Relaxed surfaces of Ta3OsSb6Ir4Y3Ni (Pmm2)

Miller indices refer to the conventional cell with roughly a = 4.5 Å, b = 13.4 Å, c = 6.3 Å. A slab's termination, or an adsorbate's site, needn't be the most stable one. Unless it was free, the lattice is the bulk crystal's, which may come from another functional.

A (010) slab (4 Ir, 1 Ni, 1 Os, 6 Sb, 3 Ta and 3 Y atoms), relaxed in r2SCAN with the first 6 atoms held:
18
Lattice="4.4671 0 0 0 6.3289 0 0 0 26.5058" pbc="T T F"
Os 2.234 1.586 12.132
Sb 0 3.088 12.132
Ta 0 6.324 12.132
Ir 0 4.727 14.197
Sb 2.234 0.032 14.323
Ta 2.234 3.225 14.292
Y 0 0.112 7.631
Sb 0 3.329 7.594
Ir 2.234 1.806 8.017
Sb 2.234 0.011 9.94
Ta 2.234 3.226 9.973
Ir 0 4.753 10.068
Ir 2.234 1.848 16.358
Y 0 0.096 16.628
Sb 0 3.293 16.584
Ni 0 4.89 18.637
Y 2.234 3.272 18.836
Sb 2.234 0.083 18.955

A (010) slab (8 Ir, 2 Ni, 2 Os, 12 Sb, 6 Ta and 6 Y atoms), relaxed in r2SCAN:
36
Lattice="6.3289 0 0 0 8.9343 0 0 0 28.748" pbc="T T F"
Sb 0.335 2.311 7.503
Y 3.421 2.11 7.81
Ni 4.909 4.094 7.908
Y 0.063 0.08 9.781
Sb 3.306 4.559 9.849
Y 0.129 4.455 9.914
Sb 3.3 8.893 9.935
Ir 1.824 2.254 10.169
Ir 1.803 6.737 10.275
Sb 0.01 2.242 12.176
Ta 3.214 2.266 12.217
Ta 3.189 6.722 12.236
Sb 6.307 6.748 12.177
Ir 4.721 0.035 12.316
Ir 4.705 4.488 12.297
Sb 3.064 0.027 14.374
Ta 6.299 0.027 14.385
Os 1.555 2.26 14.369
Sb 3.064 4.494 14.374
Ta 6.299 4.495 14.363
Os 1.555 6.727 14.379
Ir 4.721 4.502 16.432
Ir 4.705 0.021 16.451
Ta 3.189 2.254 16.512
Ta 3.214 6.733 16.53
Sb 6.307 2.281 16.571
Sb 0.01 6.709 16.572
Ir 1.803 2.27 18.473
Ir 1.824 6.721 18.579
Sb 3.3 4.426 18.813
Y 0.129 8.922 18.834
Sb 3.306 0.092 18.899
Y 0.063 4.547 18.967
Ni 4.909 8.561 20.84
Y 3.421 6.577 20.937
Sb 0.335 6.778 21.245

A (100) slab (12 Ir, 3 Ni, 3 Os, 18 Sb, 9 Ta and 9 Y atoms), relaxed in r2SCAN with the first 18 atoms held:
54
Lattice="6.3289 0 0 0 13.448 0 0 0 26.4678" pbc="T T F"
Sb 3.088 0 12.117
Ta 6.324 0 12.117
Ir 4.727 2.065 12.117
Y 0.104 4.482 12.117
Sb 3.315 4.452 12.117
Ni 4.883 6.724 12.117
Y 0.104 8.966 12.117
Sb 3.315 8.996 12.117
Ir 4.727 11.383 12.117
Os 1.586 0 14.351
Sb 0.032 2.191 14.351
Ta 3.225 2.161 14.351
Ir 1.82 4.229 14.351
Sb 0.156 6.724 14.351
Y 3.346 6.724 14.351
Ir 1.82 9.219 14.351
Sb 0.032 11.256 14.351
Ta 3.225 11.287 14.351
Sb 2.936 0 7.536
Sb 3.357 4.451 7.505
Sb 3.357 8.997 7.505
Y 0.155 4.406 7.551
Y 0.155 9.042 7.551
Ni 4.862 6.724 7.792
Ta 6.283 0 7.899
Ir 4.75 2.061 7.91
Ir 4.75 11.387 7.91
Ir 1.781 4.269 9.841
Sb 0.216 6.724 9.78
Y 3.387 6.724 9.84
Ir 1.781 9.179 9.841
Os 1.518 0 9.943
Sb 0.066 2.244 9.939
Ta 3.21 2.152 9.879
Sb 0.066 11.204 9.939
Ta 3.21 11.296 9.879
Sb 3.133 0 16.494
Ir 4.688 2.104 16.538
Ir 4.688 11.344 16.538
Ta 0.021 0 16.595
Sb 3.345 4.503 16.616
Ni 4.813 6.724 16.649
Sb 3.345 8.945 16.616
Y 0.139 4.47 16.677
Y 0.139 8.978 16.677
Os 1.6 0 18.579
Ta 3.185 2.117 18.629
Ta 3.185 11.331 18.629
Ir 1.802 4.16 18.741
Ir 1.802 9.288 18.741
Y 3.318 6.724 18.919
Sb 6.169 2.127 19.02
Sb 0.14 6.724 18.987
Sb 6.169 11.321 19.02

A (132) slab (20 Ir, 5 Ni, 5 Os, 30 Sb, 15 Ta and 15 Y atoms), relaxed in r2SCAN with the first 18 atoms held:
90
Lattice="10.9488 0 0 -0.0132 15.5196 0 0 0 24.6472" pbc="T T F"
Ir 2.719 3.731 12.125
Ta 3.642 1.291 12.224
Os 6.384 1.287 12.23
Sb 9.075 1.32 12.173
Ta 0.028 3.781 12.23
Sb 5.486 3.819 12.225
Ir 10.165 6.145 12.269
Sb 1.903 6.374 12.318
Y 7.351 6.419 12.301
Ni 6.455 8.993 12.324
Sb 9.203 8.985 12.337
Y 0.047 11.594 12.301
Sb 5.548 11.601 12.349
Sb 1.828 14.252 12.275
Ta 7.319 14.267 12.31
Ir 10.009 14.383 12.301
Y 3.743 8.975 12.356
Ir 2.862 11.758 12.522
Sb 5.445 4.032 7.511
Sb 9.154 1.485 7.631
Sb 1.773 6.326 7.616
Sb 9.278 8.963 7.556
Sb 2.046 14.392 7.628
Y 3.776 8.928 7.707
Sb 5.608 11.55 7.705
Y 0.155 11.659 7.823
Y 7.333 14.277 7.795
Ir 9.908 6.185 7.925
Ta 7.329 6.347 7.936
Ta 3.648 1.367 8.003
Ir 6.258 1.476 8.027
Os 2.674 3.765 7.973
Ta 10.905 3.813 7.958
Ir 6.585 8.721 7.952
Ni 2.919 11.639 7.983
Ir 10.24 14.465 8.059
Ir 6.355 5.041 9.927
Ta 3.642 5.054 9.935
Ta 7.259 2.549 9.996
Sb 1.74 2.551 10.028
Os 10.04 2.573 10.036
Ir 2.868 7.501 9.994
Y 0.008 7.706 9.982
Sb 1.92 10.246 9.992
Y 7.428 10.269 10.047
Ni 10.191 10.407 9.971
Y 3.705 12.872 10.018
Sb 9.231 12.931 10.033
Ta 0.026 0.013 10.072
Ir 2.75 0.15 10.083
Sb 9.078 5.04 10.093
Sb 5.505 7.652 10.084
Sb 5.48 15.494 10.07
Ir 6.569 13.072 10.239
Sb 5.418 0.002 14.344
Os 2.761 0.049 14.433
Sb 1.768 2.524 14.438
Ir 10.015 2.496 14.377
Sb 9.105 12.92 14.431
Ta 7.338 2.523 14.494
Ir 6.384 13.104 14.474
Ta 10.911 15.509 14.499
Ir 6.54 4.935 14.562
Y 3.695 5.116 14.59
Sb 9.212 5.093 14.622
Y 0.103 7.684 14.647
Sb 5.527 7.675 14.627
Ni 2.865 7.774 14.642
Sb 1.934 10.269 14.591
Y 7.312 10.282 14.598
Ta 3.639 12.985 14.564
Ir 10.186 10.479 14.717
Ir 6.361 1.162 16.438
Ta 3.692 1.202 16.522
Os 9.986 14.229 16.466
Ta 7.309 14.263 16.499
Ir 2.865 3.546 16.59
Ta 0.041 11.774 16.609
Ir 2.662 11.893 16.555
Ni 10.19 6.461 16.674
Ir 6.481 9.059 16.716
Sb 9.111 1.29 16.807
Y 0.08 3.81 16.872
Y 7.417 6.454 16.898
Y 3.718 9.077 16.883
Sb 5.55 11.919 16.928
Sb 1.821 14.482 16.875
Sb 5.584 3.716 16.957
Sb 1.936 6.379 16.953
Sb 9.33 9.166 17.045

A (001) slab (8 Ir, 2 Ni, 2 Os, 12 Sb, 6 Ta and 6 Y atoms), relaxed in r2SCAN with the first 15 atoms held:
36
Lattice="4.4671 0 0 0 13.448 0 0 0 27.8014" pbc="T T F"
Sb 0 0 12.183
Ta 2.234 2.161 12.321
Ta 2.234 11.287 12.321
Sb 0 4.452 12.411
Y 2.234 6.724 12.442
Sb 0 8.996 12.411
Ir 0 2.065 13.822
Ir 0 11.383 13.822
Ni 0 6.724 13.979
Ta 0 0 15.42
Sb 2.234 2.191 15.457
Y 0 4.482 15.529
Y 0 8.966 15.529
Sb 2.234 11.256 15.457
Sb 2.234 6.724 15.581
Ni 0 6.724 8.134
Sb 2.234 2.026 8.998
Sb 2.234 11.422 8.998
Y 0 4.279 9.134
Y 0 9.169 9.134
Sb 2.234 6.724 9.183
Ta 0 0 9.302
Os 2.234 0 10.776
Ir 2.234 4.2 10.882
Ir 2.234 9.248 10.882
Os 2.234 0 16.952
Ir 2.234 4.323 17.224
Ir 2.234 9.125 17.224
Sb 0 0 18.498
Ta 2.234 2.194 18.551
Ta 2.234 11.254 18.551
Sb 0 4.516 18.811
Sb 0 8.932 18.811
Y 2.234 6.724 18.868
Ir 0 2.152 19.858
Ir 0 11.296 19.858

A (130) slab (32 Ir, 8 Ni, 8 Os, 48 Sb, 24 Ta and 24 Y atoms), relaxed in r2SCAN:
144
Lattice="12.6579 0 0 0 18.9854 0 0 0 27.9568" pbc="T T F"
Ni 11.248 11.067 8.019
Ir 8.282 14.617 7.982
Ir 2.028 14.677 8.023
Os 7.853 1.538 8.107
Ir 11.11 17.438 8.143
Ir 4.696 17.704 8.203
Y 0.063 6.181 9.046
Sb 0.148 9.409 9.006
Sb 2.847 0.337 9.1
Sb 12.539 2.885 9.144
Sb 9.611 6.175 9.067
Sb 3.296 6.266 9.053
Y 6.434 6.39 9.106
Y 9.56 9.356 9.122
Y 3.306 9.482 9.087
Sb 6.437 9.525 9.069
Y 6.499 12.736 9.108
Sb 9.735 12.715 9.082
Y 0.233 12.752 9.13
Sb 3.455 12.772 9.102
Sb 6.252 3.206 9.248
Sb 6.407 15.977 9.21
Sb 0.149 15.903 9.305
Sb 9.406 18.931 9.329
Ta 9.45 3.011 9.408
Ta 6.318 0.071 9.538
Ta 3.447 3.192 9.459
Ta 9.584 15.909 9.483
Ta 3.279 16.094 9.506
Ta 12.58 18.953 9.539
Ir 1.728 4.524 10.631
Ir 8.027 4.594 10.725
Ni 4.847 7.931 10.692
Ni 11.231 7.854 10.659
Ir 1.905 11.314 10.841
Ir 8.197 11.316 10.849
Ir 10.924 1.4 10.946
Ir 4.672 1.498 10.941
Ir 4.813 14.422 10.948
Ir 11.137 14.358 10.948
Os 7.929 17.395 11.005
Os 1.573 17.466 11.008
Y 0.116 9.521 12.186
Y 6.448 9.529 12.222
Sb 0.118 6.33 12.257
Y 3.319 6.336 12.262
Y 9.663 6.342 12.292
Sb 6.439 6.356 12.317
Sb 3.325 9.531 12.272
Sb 9.648 9.526 12.291
Sb 6.425 12.731 12.35
Ta 3.265 12.769 12.346
Y 0.043 3.163 12.43
Sb 0.111 12.708 12.369
Ta 9.586 12.732 12.357
Sb 3.221 3.193 12.505
Y 6.386 3.176 12.51
Sb 9.561 3.178 12.513
Ta 0.031 15.849 12.464
Ta 6.352 15.849 12.461
Sb 9.495 15.813 12.506
Sb 3.154 15.853 12.49
Ta 9.51 18.915 12.528
Ta 3.215 18.951 12.471
Sb 0 18.973 12.567
Sb 6.352 18.961 12.557
Ir 4.746 11.237 13.94
Ir 1.788 1.444 13.952
Ir 8.113 1.431 13.994
Ni 11.118 4.749 13.976
Ni 4.789 4.777 13.981
Ir 1.784 8.094 13.963
Ir 8.117 8.082 14.005
Ir 11.073 11.213 13.953
Os 7.942 14.24 13.987
Os 1.613 14.271 13.97
Ir 4.744 17.298 14.004
Ir 11.075 17.274 14.017
Y 0.057 6.35 15.447
Sb 3.232 6.347 15.444
Sb 0.023 9.55 15.4
Sb 6.329 9.538 15.39
Ta 3.181 9.596 15.429
Sb 9.55 6.333 15.452
Y 6.372 6.363 15.526
Ta 9.544 9.56 15.486
Ta 0.023 12.662 15.495
Sb 3.166 12.698 15.451
Ta 6.36 12.662 15.493
Sb 9.483 12.658 15.467
Sb 0.11 3.169 15.64
Ta 9.594 15.742 15.611
Sb 0.096 15.78 15.607
Ta 3.257 15.779 15.599
Sb 6.44 15.803 15.588
Sb 3.319 -0.001 15.666
Y 3.334 3.184 15.665
Sb 6.447 3.195 15.7
Y 9.648 3.19 15.694
Y 0.12 18.983 15.735
Sb 9.654 18.98 15.685
Y 6.445 0.005 15.77
Os 7.902 11.045 16.949
Ir 11.001 8.027 17.016
Ir 4.595 8.126 17.011
Os 1.6 11.116 16.951
Ir 11.142 14.089 17.009
Ir 4.808 14.153 17.009
Ir 1.868 17.195 17.108
Ir 8.233 17.197 17.116
Ir 1.698 4.931 17.232
Ni 11.176 1.594 17.265
Ni 4.902 1.671 17.298
Ir 8.057 5.002 17.326
Ta 12.647 9.455 18.419
Ta 6.251 9.558 18.418
Ta 9.776 6.334 18.498
Ta 3.121 6.515 18.549
Ta 9.608 12.417 18.451
Ta 3.255 12.602 18.474
Sb 3.077 9.58 18.628
Sb 12.581 6.32 18.709
Sb 0.078 12.534 18.747
Sb 6.478 12.608 18.652
Y 3.231 0.17 18.834
Sb 6.21 6.641 18.812
Y 0.17 15.775 18.849
Y 6.562 15.759 18.827
Sb 0.108 0.001 18.888
Y 9.635 0.043 18.869
Y 0.105 3.136 18.85
Y 6.392 3.344 18.911
Sb 9.625 3.259 18.904
Sb 3.282 3.351 18.89
Sb 9.175 9.189 18.857
Sb 9.784 15.739 18.855
Sb 3.406 15.796 18.875
Sb 6.477 0.117 18.951
Os 1.524 7.987 19.85
Ir 11.025 10.807 19.753
Ir 4.781 11.073 19.813
Ir 8.357 13.834 19.934
Ni 4.919 17.444 19.938
Ir 1.953 13.894 19.974
